Relaxed structures from a DFT study of the reaction SiMe3(NMe2) → SiMe3* + NMe2* (dissociative adsorption) on bare rutile SnO2(110)

They can include metastable forms and reference structures, such as a clean host or a free molecule. Learned potentials proposed many of the starting structures, and made any amorphous part.

A slab (C5H15NO96SiSn48), relaxed in r2SCAN+rVV10 with the first 72 atoms held:
166
Lattice="11.7086 0 0 4.0184 10.9974 0 0 0 30" pbc="T T F"
O 7.163 0.916 6
O 9.784 2.749 6
O 12.405 4.582 6
O 3.318 6.415 6
O 5.939 8.248 6
O 8.56 10.081 6
Sn 5.852 0 7.164
Sn 8.473 1.833 7.164
Sn 11.095 3.666 7.164
Sn 13.716 5.498 7.164
Sn 4.628 7.331 7.164
Sn 7.25 9.164 7.164
O 9.682 0.104 7.285
O 4.644 1.728 7.286
O 12.303 1.937 7.285
O 7.265 3.561 7.286
O 3.216 3.77 7.285
O 9.886 5.394 7.286
O 5.837 5.603 7.285
O 12.507 7.226 7.286
O 8.458 7.436 7.285
O 3.42 9.059 7.286
O 11.079 9.269 7.285
O 6.041 10.892 7.286
Sn 11.706 0 7.57
Sn 2.619 1.833 7.57
Sn 5.24 3.666 7.57
Sn 7.861 5.498 7.57
Sn 10.482 7.331 7.57
Sn 13.104 9.164 7.57
O 7.163 0.916 8.616
O 9.784 2.749 8.616
O 12.405 4.582 8.616
O 3.318 6.415 8.616
O 5.939 8.248 8.616
O 8.56 10.08 8.616
O 11.706 0 9.556
O 2.619 1.833 9.556
O 5.24 3.666 9.556
O 7.861 5.499 9.556
O 10.482 7.332 9.556
O 13.103 9.165 9.556
Sn 7.163 0.916 10.634
Sn 9.784 2.749 10.634
Sn 12.405 4.582 10.634
Sn 3.317 6.415 10.634
Sn 5.939 8.248 10.634
Sn 8.56 10.081 10.634
O 9.226 0.756 10.745
O 5.099 1.077 10.744
O 11.847 2.589 10.745
O 7.72 2.91 10.744
O 2.76 4.421 10.745
O 10.341 4.743 10.744
O 5.381 6.254 10.745
O 12.962 6.576 10.744
O 8.002 8.087 10.745
O 3.875 8.409 10.744
O 10.623 9.92 10.745
O 6.496 10.242 10.744
Sn 1.308 0.916 10.898
Sn 3.929 2.749 10.898
Sn 6.551 4.582 10.898
Sn 9.172 6.415 10.898
Sn 11.793 8.248 10.898
Sn 14.414 10.081 10.898
O 11.706 0 12.166
O 2.619 1.833 12.166
O 5.24 3.666 12.166
O 7.861 5.498 12.166
O 10.482 7.331 12.166
O 13.104 9.164 12.166
O 7.17 0.895 12.722
O 9.803 2.761 12.73
O 12.405 4.582 12.747
O 3.3 6.401 12.729
O 5.956 8.234 12.722
O 8.572 10.064 12.728
Sn 8.479 1.831 13.968
Sn 11.111 3.67 14.032
Sn 13.706 5.484 14.032
Sn 4.627 7.326 13.967
Sn 7.253 9.16 13.992
Sn 9.873 10.992 13.992
O 4.688 1.666 14.139
O 7.302 3.498 14.127
O 3.466 9.003 14.127
O 6.084 10.83 14.139
O 9.649 0.161 14.161
Sn 2.626 1.823 14.243
O 12.271 1.986 14.183
Sn 5.244 3.657 14.245
O 3.18 3.817 14.183
O 9.927 5.346 14.187
Sn 7.857 5.486 14.228
O 5.795 5.653 14.161
O 12.538 7.172 14.187
Sn 10.487 7.325 14.25
O 8.429 7.486 14.2
Sn 13.117 9.164 14.228
O 11.042 9.313 14.2
Sn 4.023 10.991 14.244
O 7.162 0.92 15.335
O 9.751 2.762 15.323
O 3.316 6.45 15.323
O 5.935 8.25 15.335
O 8.557 10.086 15.344
O 12.395 4.597 15.414
O 2.667 1.764 16.272
O 5.281 3.615 16.276
O 7.843 5.45 16.255
O 10.495 7.315 16.348
O 13.154 9.166 16.255
O 4.05 10.941 16.275
Sn 7.165 0.909 17.316
Sn 9.767 2.749 17.293
Sn 3.323 6.431 17.293
Sn 5.945 8.242 17.315
Sn 8.56 10.081 17.325
O 11.776 2.595 17.488
O 2.779 4.491 17.49
Sn 12.432 4.543 17.464
O 9.19 0.8 17.596
O 10.361 4.692 17.649
O 5.351 6.303 17.595
Sn 9.128 6.359 17.618
O 13.003 6.539 17.648
O 7.996 8.118 17.596
Sn 11.861 8.27 17.619
O 10.597 9.937 17.602
Sn 1.311 0.913 17.687
O 5.147 1.005 17.681
Sn 3.932 2.746 17.688
O 7.753 2.849 17.665
Sn 6.525 4.562 17.731
O 3.921 8.356 17.663
Sn 14.443 10.098 17.731
O 6.547 10.171 17.681
O 11.706 0.05 18.914
O 2.544 1.939 18.878
O 5.194 3.683 18.914
O 7.851 5.521 18.88
O 13.089 9.179 18.879
O 10.478 7.339 18.981
N 12.575 4.334 19.705
H 10.684 3.559 20.066
H 2.238 5.852 20.06
H 8.105 9.081 20.111
H 9.551 10.134 20.1
H 12.024 2.406 20.218
H 2.862 4.2 20.236
C 11.712 3.442 20.42
C 1.994 4.85 20.423
Si 10.171 7.771 20.591
C 9.067 9.283 20.591
H 8.411 6.052 20.967
H 12.327 8.956 20.979
H 11.755 3.617 21.496
H 1.805 4.881 21.497
H 9.985 5.495 21.531
C 9.329 6.366 21.465
H 12.419 7.275 21.488
C 11.768 8.151 21.457
H 8.845 9.604 21.612
H 9.097 6.677 22.488
H 11.545 8.43 22.492

A slab (C5H15NO96SiSn48), relaxed in r2SCAN+rVV10 with the first 72 atoms held:
166
Lattice="11.7086 0 0 4.0184 10.9974 0 0 0 30" pbc="T T F"
O 7.163 0.916 6
O 9.784 2.749 6
O 12.405 4.582 6
O 3.318 6.415 6
O 5.939 8.248 6
O 8.56 10.081 6
Sn 5.852 0 7.164
Sn 8.473 1.833 7.164
Sn 11.095 3.666 7.164
Sn 13.716 5.498 7.164
Sn 4.628 7.331 7.164
Sn 7.25 9.164 7.164
O 9.682 0.104 7.285
O 4.644 1.728 7.286
O 12.303 1.937 7.285
O 7.265 3.561 7.286
O 3.216 3.77 7.285
O 9.886 5.394 7.286
O 5.837 5.603 7.285
O 12.507 7.226 7.286
O 8.458 7.436 7.285
O 3.42 9.059 7.286
O 11.079 9.269 7.285
O 6.041 10.892 7.286
Sn 11.706 0 7.57
Sn 2.619 1.833 7.57
Sn 5.24 3.666 7.57
Sn 7.861 5.498 7.57
Sn 10.482 7.331 7.57
Sn 13.104 9.164 7.57
O 7.163 0.916 8.616
O 9.784 2.749 8.616
O 12.405 4.582 8.616
O 3.318 6.415 8.616
O 5.939 8.248 8.616
O 8.56 10.08 8.616
O 11.706 0 9.556
O 2.619 1.833 9.556
O 5.24 3.666 9.556
O 7.861 5.499 9.556
O 10.482 7.332 9.556
O 13.103 9.165 9.556
Sn 7.163 0.916 10.634
Sn 9.784 2.749 10.634
Sn 12.405 4.582 10.634
Sn 3.317 6.415 10.634
Sn 5.939 8.248 10.634
Sn 8.56 10.081 10.634
O 9.226 0.756 10.745
O 5.099 1.077 10.744
O 11.847 2.589 10.745
O 7.72 2.91 10.744
O 2.76 4.421 10.745
O 10.341 4.743 10.744
O 5.381 6.254 10.745
O 12.962 6.576 10.744
O 8.002 8.087 10.745
O 3.875 8.409 10.744
O 10.623 9.92 10.745
O 6.496 10.242 10.744
Sn 1.308 0.916 10.898
Sn 3.929 2.749 10.898
Sn 6.551 4.582 10.898
Sn 9.172 6.415 10.898
Sn 11.793 8.248 10.898
Sn 14.414 10.081 10.898
O 11.706 0 12.166
O 2.619 1.833 12.166
O 5.24 3.666 12.166
O 7.861 5.498 12.166
O 10.482 7.331 12.166
O 13.104 9.164 12.166
O 7.16 0.923 12.71
O 9.808 2.775 12.728
O 3.284 6.401 12.737
O 5.928 8.248 12.71
O 8.557 10.087 12.714
O 12.406 4.591 12.756
Sn 5.853 0.005 13.979
Sn 8.484 1.843 13.956
Sn 4.61 7.323 13.973
Sn 7.243 9.164 13.972
O 9.643 0.164 14.12
O 4.685 1.674 14.143
O 12.265 1.992 14.146
O 7.304 3.508 14.141
Sn 11.118 3.687 14.059
Sn 13.692 5.486 14.076
O 5.794 5.658 14.126
O 8.413 7.495 14.125
O 3.455 9.006 14.147
O 11.038 9.332 14.124
O 6.077 10.835 14.141
Sn 11.703 0.003 14.241
Sn 2.616 1.836 14.24
Sn 5.24 3.67 14.243
O 3.179 3.822 14.154
O 9.918 5.347 14.164
Sn 7.855 5.503 14.24
O 12.54 7.181 14.171
Sn 10.478 7.337 14.238
Sn 13.101 9.172 14.24
O 7.179 0.916 15.311
O 9.773 2.728 15.323
O 5.942 8.236 15.304
O 8.564 10.077 15.316
O 3.338 6.412 15.35
O 12.402 4.577 15.463
O 10.446 7.383 16.249
O 11.69 0.013 16.26
O 2.622 1.824 16.25
O 5.25 3.676 16.264
O 7.825 5.522 16.259
O 13.084 9.22 16.258
Sn 7.171 0.916 17.289
Sn 9.779 2.746 17.292
Sn 3.322 6.408 17.339
Sn 5.939 8.246 17.28
Sn 8.555 10.095 17.295
O 10.321 4.688 17.527
O 13.007 6.562 17.547
O 3.92 8.369 17.547
O 9.185 0.811 17.629
O 5.153 1.033 17.557
O 11.783 2.623 17.624
O 7.752 2.856 17.601
O 2.727 4.471 17.622
Sn 12.377 4.609 17.593
O 5.353 6.32 17.611
O 7.962 8.157 17.609
O 10.581 9.984 17.621
O 6.528 10.182 17.551
Sn 1.309 0.909 17.672
Sn 3.937 2.753 17.667
Sn 6.549 4.589 17.724
Sn 9.152 6.423 17.66
Sn 11.797 8.262 17.656
Sn 14.422 10.084 17.712
O 2.701 1.73 18.832
O 10.488 7.326 18.833
O 5.217 3.679 18.885
O 7.87 5.511 18.882
O 13.119 9.133 18.874
O 4.04 10.987 18.883
H 2.789 7.214 19.526
H 3.589 5.53 19.716
H 12.103 2.495 19.984
H 10.226 3.933 20.039
N 12.243 4.615 20.062
H 10.405 5.696 20.181
C 3.063 6.374 20.18
H 2.017 3.087 20.316
C 12.672 3.256 20.514
C 10.815 4.738 20.481
H 11.595 7.713 20.655
H 3.764 6.803 20.902
Si 13.206 5.847 21.061
C 12.168 7.318 21.492
H 12.467 3.142 21.58
H 10.744 4.627 21.569
H 12.837 8.107 21.846
H 11.473 7.075 22.299
H 2.758 4.237 22.52
C 2.03 5.036 22.658
H 12.901 4.646 23.24
H 2.502 5.819 23.259

A slab (C5H15NO96SiSn48), relaxed in r2SCAN+rVV10 with the first 72 atoms held:
166
Lattice="11.7086 0 0 4.0184 10.9974 0 0 0 30" pbc="T T F"
O 7.163 0.916 6
O 9.784 2.749 6
O 12.405 4.582 6
O 3.318 6.415 6
O 5.939 8.248 6
O 8.56 10.081 6
Sn 5.852 0 7.164
Sn 8.473 1.833 7.164
Sn 11.095 3.666 7.164
Sn 13.716 5.498 7.164
Sn 4.628 7.331 7.164
Sn 7.25 9.164 7.164
O 9.682 0.104 7.285
O 4.644 1.728 7.286
O 12.303 1.937 7.285
O 7.265 3.561 7.286
O 3.216 3.77 7.285
O 9.886 5.394 7.286
O 5.837 5.603 7.285
O 12.507 7.226 7.286
O 8.458 7.436 7.285
O 3.42 9.059 7.286
O 11.079 9.269 7.285
O 6.041 10.892 7.286
Sn 11.706 0 7.57
Sn 2.619 1.833 7.57
Sn 5.24 3.666 7.57
Sn 7.861 5.498 7.57
Sn 10.482 7.331 7.57
Sn 13.104 9.164 7.57
O 7.163 0.916 8.616
O 9.784 2.749 8.616
O 12.405 4.582 8.616
O 3.318 6.415 8.616
O 5.939 8.248 8.616
O 8.56 10.08 8.616
O 11.706 0 9.556
O 2.619 1.833 9.556
O 5.24 3.666 9.556
O 7.861 5.499 9.556
O 10.482 7.332 9.556
O 13.103 9.165 9.556
Sn 7.163 0.916 10.634
Sn 9.784 2.749 10.634
Sn 12.405 4.582 10.634
Sn 3.317 6.415 10.634
Sn 5.939 8.248 10.634
Sn 8.56 10.081 10.634
O 9.226 0.756 10.745
O 5.099 1.077 10.744
O 11.847 2.589 10.745
O 7.72 2.91 10.744
O 2.76 4.421 10.745
O 10.341 4.743 10.744
O 5.381 6.254 10.745
O 12.962 6.576 10.744
O 8.002 8.087 10.745
O 3.875 8.409 10.744
O 10.623 9.92 10.745
O 6.496 10.242 10.744
Sn 1.308 0.916 10.898
Sn 3.929 2.749 10.898
Sn 6.551 4.582 10.898
Sn 9.172 6.415 10.898
Sn 11.793 8.248 10.898
Sn 14.414 10.081 10.898
O 11.706 0 12.166
O 2.619 1.833 12.166
O 5.24 3.666 12.166
O 7.861 5.498 12.166
O 10.482 7.331 12.166
O 13.104 9.164 12.166
O 7.161 0.921 12.709
O 9.809 2.774 12.727
O 3.285 6.4 12.737
O 5.929 8.247 12.711
O 8.558 10.085 12.714
O 12.407 4.59 12.756
Sn 5.853 0.004 13.979
Sn 8.484 1.842 13.955
Sn 4.611 7.322 13.973
Sn 7.243 9.163 13.973
O 9.644 0.163 14.123
O 4.686 1.673 14.141
O 12.266 1.991 14.149
O 7.304 3.507 14.139
Sn 11.118 3.687 14.06
Sn 13.693 5.485 14.076
O 5.794 5.658 14.128
O 8.414 7.495 14.128
O 3.456 9.005 14.145
O 11.039 9.332 14.127
O 6.078 10.835 14.138
Sn 11.704 0.002 14.239
Sn 2.617 1.835 14.239
Sn 5.241 3.668 14.243
O 3.18 3.822 14.155
O 9.918 5.346 14.163
Sn 7.856 5.501 14.242
O 12.54 7.18 14.169
Sn 10.479 7.336 14.238
Sn 13.103 9.17 14.24
O 7.177 0.917 15.31
O 9.772 2.729 15.32
O 5.94 8.237 15.307
O 8.563 10.077 15.317
O 3.337 6.415 15.351
O 12.402 4.581 15.463
O 2.626 1.819 16.249
O 10.45 7.38 16.25
O 11.696 0.005 16.258
O 5.254 3.672 16.264
O 7.827 5.519 16.26
O 13.09 9.21 16.258
Sn 7.172 0.913 17.288
Sn 9.78 2.745 17.289
Sn 3.325 6.404 17.339
Sn 5.94 8.243 17.283
Sn 8.555 10.094 17.295
O 10.322 4.687 17.52
O 9.187 0.809 17.617
O 5.154 1.03 17.561
O 11.785 2.621 17.612
O 7.754 2.852 17.605
O 2.729 4.467 17.615
Sn 12.378 4.608 17.593
O 5.355 6.317 17.61
O 13.014 6.561 17.567
O 7.964 8.154 17.608
O 3.921 8.365 17.563
O 10.581 9.98 17.617
O 6.528 10.179 17.558
Sn 1.311 0.909 17.671
Sn 3.939 2.751 17.666
Sn 6.551 4.586 17.725
Sn 9.156 6.422 17.664
Sn 11.796 8.258 17.659
Sn 14.424 10.084 17.708
O 2.7 1.732 18.832
O 10.496 7.316 18.84
O 0.016 -0.001 18.88
O 5.218 3.678 18.884
O 7.872 5.509 18.884
O 13.11 9.15 18.871
H 2.881 7.156 19.574
H 3.6 5.443 19.747
H 12.092 2.482 19.963
H 10.215 3.914 20.018
N 12.229 4.601 20.049
H 10.391 5.68 20.154
C 3.093 6.291 20.221
H 2 3.073 20.322
C 12.653 3.241 20.504
C 10.799 4.723 20.46
H 12.164 8.05 20.618
H 3.794 6.673 20.97
Si 13.194 5.826 21.058
H 10.722 4.615 21.547
C 12.222 7.352 21.45
H 12.429 3.123 21.565
H 11.213 7.147 21.806
H 12.766 7.855 22.257
H 2.649 4.184 22.557
C 1.943 5.006 22.676
H 12.788 4.644 23.238
H 2.425 5.774 23.287

A slab (C5H15NO96SiSn48), relaxed in r2SCAN+rVV10 with the first 72 atoms held:
166
Lattice="11.7086 0 0 4.0184 10.9974 0 0 0 30" pbc="T T F"
O 7.163 0.916 6
O 9.784 2.749 6
O 12.405 4.582 6
O 3.318 6.415 6
O 5.939 8.248 6
O 8.56 10.081 6
Sn 5.852 0 7.164
Sn 8.473 1.833 7.164
Sn 11.095 3.666 7.164
Sn 13.716 5.498 7.164
Sn 4.628 7.331 7.164
Sn 7.25 9.164 7.164
O 9.682 0.104 7.285
O 4.644 1.728 7.286
O 12.303 1.937 7.285
O 7.265 3.561 7.286
O 3.216 3.77 7.285
O 9.886 5.394 7.286
O 5.837 5.603 7.285
O 12.507 7.226 7.286
O 8.458 7.436 7.285
O 3.42 9.059 7.286
O 11.079 9.269 7.285
O 6.041 10.892 7.286
Sn 11.706 0 7.57
Sn 2.619 1.833 7.57
Sn 5.24 3.666 7.57
Sn 7.861 5.498 7.57
Sn 10.482 7.331 7.57
Sn 13.104 9.164 7.57
O 7.163 0.916 8.616
O 9.784 2.749 8.616
O 12.405 4.582 8.616
O 3.318 6.415 8.616
O 5.939 8.248 8.616
O 8.56 10.08 8.616
O 11.706 0 9.556
O 2.619 1.833 9.556
O 5.24 3.666 9.556
O 7.861 5.499 9.556
O 10.482 7.332 9.556
O 13.103 9.165 9.556
Sn 7.163 0.916 10.634
Sn 9.784 2.749 10.634
Sn 12.405 4.582 10.634
Sn 3.317 6.415 10.634
Sn 5.939 8.248 10.634
Sn 8.56 10.081 10.634
O 9.226 0.756 10.745
O 5.099 1.077 10.744
O 11.847 2.589 10.745
O 7.72 2.91 10.744
O 2.76 4.421 10.745
O 10.341 4.743 10.744
O 5.381 6.254 10.745
O 12.962 6.576 10.744
O 8.002 8.087 10.745
O 3.875 8.409 10.744
O 10.623 9.92 10.745
O 6.496 10.242 10.744
Sn 1.308 0.916 10.898
Sn 3.929 2.749 10.898
Sn 6.551 4.582 10.898
Sn 9.172 6.415 10.898
Sn 11.793 8.248 10.898
Sn 14.414 10.081 10.898
O 11.706 0 12.166
O 2.619 1.833 12.166
O 5.24 3.666 12.166
O 7.861 5.498 12.166
O 10.482 7.331 12.166
O 13.104 9.164 12.166
O 7.17 0.912 12.711
O 9.819 2.764 12.731
O 3.292 6.387 12.732
O 5.941 8.24 12.711
O 8.564 10.075 12.715
O 12.411 4.574 12.758
Sn 8.488 1.838 13.96
Sn 4.618 7.319 13.96
Sn 7.248 9.157 13.979
Sn 9.877 10.996 13.978
O 9.646 0.158 14.143
O 4.691 1.668 14.122
O 7.306 3.502 14.12
Sn 11.124 3.683 14.072
O 9.924 5.343 14.149
Sn 13.689 5.477 14.072
O 5.799 5.655 14.143
O 12.542 7.174 14.148
O 8.418 7.49 14.146
O 3.461 9 14.12
O 11.042 9.325 14.145
O 6.081 10.828 14.122
Sn 2.625 1.824 14.236
O 12.272 1.986 14.171
Sn 5.246 3.661 14.237
O 3.181 3.816 14.171
Sn 7.864 5.492 14.242
Sn 10.485 7.328 14.246
Sn 13.109 9.159 14.242
Sn 4.019 10.99 14.236
O 7.169 0.922 15.316
O 9.759 2.751 15.326
O 3.324 6.438 15.327
O 5.931 8.243 15.315
O 8.559 10.082 15.316
O 12.389 4.605 15.481
O 2.666 1.765 16.245
O 5.277 3.637 16.252
O 7.868 5.475 16.26
O 10.48 7.336 16.264
O 13.123 9.149 16.26
O 4.031 10.951 16.251
Sn 7.174 0.905 17.296
Sn 9.79 2.736 17.297
Sn 3.328 6.405 17.297
Sn 5.945 8.233 17.296
Sn 8.561 10.079 17.293
O 11.806 2.604 17.515
O 2.76 4.466 17.519
O 9.197 0.8 17.572
O 5.152 1.011 17.603
O 7.763 2.839 17.635
Sn 12.405 4.582 17.642
O 5.35 6.297 17.574
O 7.974 8.138 17.584
O 3.927 8.344 17.635
O 10.585 9.963 17.586
O 6.54 10.169 17.603
Sn 1.312 0.899 17.653
Sn 3.944 2.74 17.654
Sn 6.549 4.567 17.709
O 10.335 4.654 17.673
Sn 9.169 6.404 17.681
O 13.048 6.551 17.675
Sn 11.805 8.246 17.685
Sn 14.429 10.078 17.708
O 2.624 1.824 18.834
O 0.012 0.014 18.87
O 5.223 3.656 18.871
O 7.818 5.547 18.867
O 10.508 7.292 18.861
O 13.072 9.226 18.866
H 12.52 2.327 19.965
H 2.753 3.664 19.961
H 10.892 3.046 20.139
N 12.486 4.457 20.065
H 9.426 5.098 20.244
H 2.666 5.437 20.172
H 13.012 7.503 20.246
C 11.94 3.113 20.433
C 2.225 4.477 20.443
C 12.433 7.317 21.148
C 9.832 5.449 21.19
H 11.654 8.081 21.158
Si 11.672 5.634 21.276
H 9.363 6.418 21.372
H 11.998 2.969 21.513
H 2.331 4.347 21.521
H 9.492 4.762 21.969
H 13.093 7.491 22.001
C 12.113 5.062 23.017
H 11.769 4.064 23.292
H 13.166 5.157 23.282
H 11.568 5.764 23.659

A slab (C5H15NO96SiSn48), relaxed in r2SCAN+rVV10 with the first 72 atoms held:
166
Lattice="11.7086 0 0 4.0184 10.9974 0 0 0 30" pbc="T T F"
O 7.163 0.916 6
O 9.784 2.749 6
O 12.405 4.582 6
O 3.318 6.415 6
O 5.939 8.248 6
O 8.56 10.081 6
Sn 5.852 0 7.164
Sn 8.474 1.832 7.164
Sn 11.095 3.666 7.164
Sn 13.716 5.498 7.164
Sn 4.628 7.331 7.164
Sn 7.25 9.164 7.164
O 9.682 0.104 7.285
O 4.644 1.728 7.286
O 12.303 1.937 7.285
O 7.265 3.561 7.286
O 3.216 3.77 7.285
O 9.886 5.394 7.286
O 5.837 5.603 7.285
O 12.507 7.226 7.286
O 8.458 7.436 7.285
O 3.42 9.059 7.286
O 11.079 9.269 7.285
O 6.041 10.892 7.286
Sn 11.706 0 7.57
Sn 2.619 1.833 7.57
Sn 5.24 3.666 7.57
Sn 7.861 5.498 7.57
Sn 10.482 7.331 7.57
Sn 13.104 9.164 7.57
O 7.163 0.916 8.616
O 9.784 2.749 8.616
O 12.405 4.582 8.616
O 3.318 6.415 8.616
O 5.939 8.248 8.616
O 8.56 10.08 8.616
O 11.706 0 9.556
O 2.619 1.833 9.556
O 5.24 3.666 9.556
O 7.861 5.499 9.556
O 10.482 7.332 9.556
O 13.103 9.165 9.556
Sn 7.163 0.916 10.634
Sn 9.784 2.749 10.634
Sn 12.405 4.582 10.634
Sn 3.318 6.415 10.634
Sn 5.939 8.248 10.634
Sn 8.56 10.081 10.634
O 9.226 0.756 10.745
O 5.099 1.077 10.744
O 11.848 2.589 10.745
O 7.72 2.91 10.744
O 2.76 4.422 10.745
O 10.341 4.743 10.744
O 5.381 6.254 10.745
O 12.962 6.576 10.744
O 8.002 8.087 10.745
O 3.875 8.409 10.744
O 10.624 9.92 10.745
O 6.496 10.242 10.744
Sn 1.308 0.916 10.898
Sn 3.93 2.749 10.898
Sn 6.551 4.582 10.898
Sn 9.172 6.415 10.898
Sn 11.793 8.248 10.898
Sn 14.414 10.081 10.898
O 11.706 0 12.166
O 2.619 1.833 12.166
O 5.24 3.666 12.166
O 7.861 5.498 12.166
O 10.482 7.331 12.166
O 13.104 9.164 12.166
O 7.16 0.923 12.709
O 9.808 2.776 12.728
O 3.284 6.402 12.736
O 5.928 8.249 12.71
O 8.557 10.087 12.713
O 12.406 4.592 12.756
Sn 5.853 0.005 13.978
Sn 8.484 1.844 13.956
Sn 4.61 7.323 13.972
Sn 7.243 9.165 13.972
O 9.643 0.165 14.12
O 4.685 1.674 14.143
O 12.265 1.992 14.147
O 7.304 3.508 14.14
Sn 11.118 3.688 14.059
Sn 13.692 5.487 14.076
O 5.794 5.659 14.126
O 8.413 7.496 14.125
O 3.455 9.007 14.147
O 11.038 9.333 14.124
O 6.077 10.836 14.14
Sn 11.703 0.004 14.241
Sn 2.616 1.837 14.24
Sn 5.239 3.67 14.243
O 3.179 3.823 14.154
O 9.918 5.347 14.164
Sn 7.855 5.503 14.24
O 12.54 7.182 14.17
Sn 10.478 7.338 14.237
Sn 13.102 9.172 14.239
O 7.178 0.917 15.311
O 9.773 2.729 15.323
O 3.338 6.413 15.35
O 5.941 8.237 15.304
O 8.563 10.077 15.316
O 12.402 4.577 15.463
O 10.446 7.384 16.247
O 11.691 0.014 16.26
O 2.622 1.825 16.251
O 5.251 3.675 16.264
O 7.825 5.522 16.258
O 13.085 9.22 16.257
Sn 7.171 0.917 17.289
Sn 9.779 2.747 17.292
Sn 3.322 6.409 17.338
Sn 5.938 8.247 17.28
Sn 8.555 10.096 17.294
O 10.322 4.689 17.528
O 13.007 6.563 17.548
O 3.92 8.37 17.547
O 9.185 0.812 17.628
O 5.152 1.033 17.559
O 11.783 2.623 17.626
O 7.752 2.856 17.601
O 2.727 4.472 17.622
Sn 12.378 4.609 17.593
O 5.353 6.321 17.611
O 7.961 8.157 17.607
O 10.581 9.985 17.618
O 6.528 10.183 17.553
Sn 1.309 0.91 17.674
Sn 3.937 2.754 17.667
Sn 6.549 4.589 17.724
Sn 9.152 6.424 17.657
Sn 11.797 8.263 17.655
Sn 14.422 10.086 17.71
O 2.698 1.733 18.834
O 10.485 7.331 18.831
O 5.217 3.681 18.884
O 7.874 5.509 18.88
O 13.118 9.135 18.873
O 4.039 10.986 18.884
H 2.792 7.223 19.528
H 3.593 5.541 19.719
H 12.101 2.502 19.989
H 10.225 3.943 20.043
N 12.243 4.621 20.063
H 10.409 5.706 20.177
C 3.064 6.383 20.182
H 2.016 3.093 20.321
C 12.671 3.263 20.518
C 10.816 4.748 20.482
H 11.58 7.709 20.647
H 3.762 6.812 20.907
Si 13.205 5.858 21.06
C 12.168 7.331 21.482
H 12.466 3.151 21.584
H 10.744 4.642 21.57
H 12.839 8.129 21.811
H 11.485 7.1 22.303
H 2.746 4.249 22.533
C 2.02 5.052 22.663
H 12.887 4.67 23.242
H 2.493 5.836 23.262
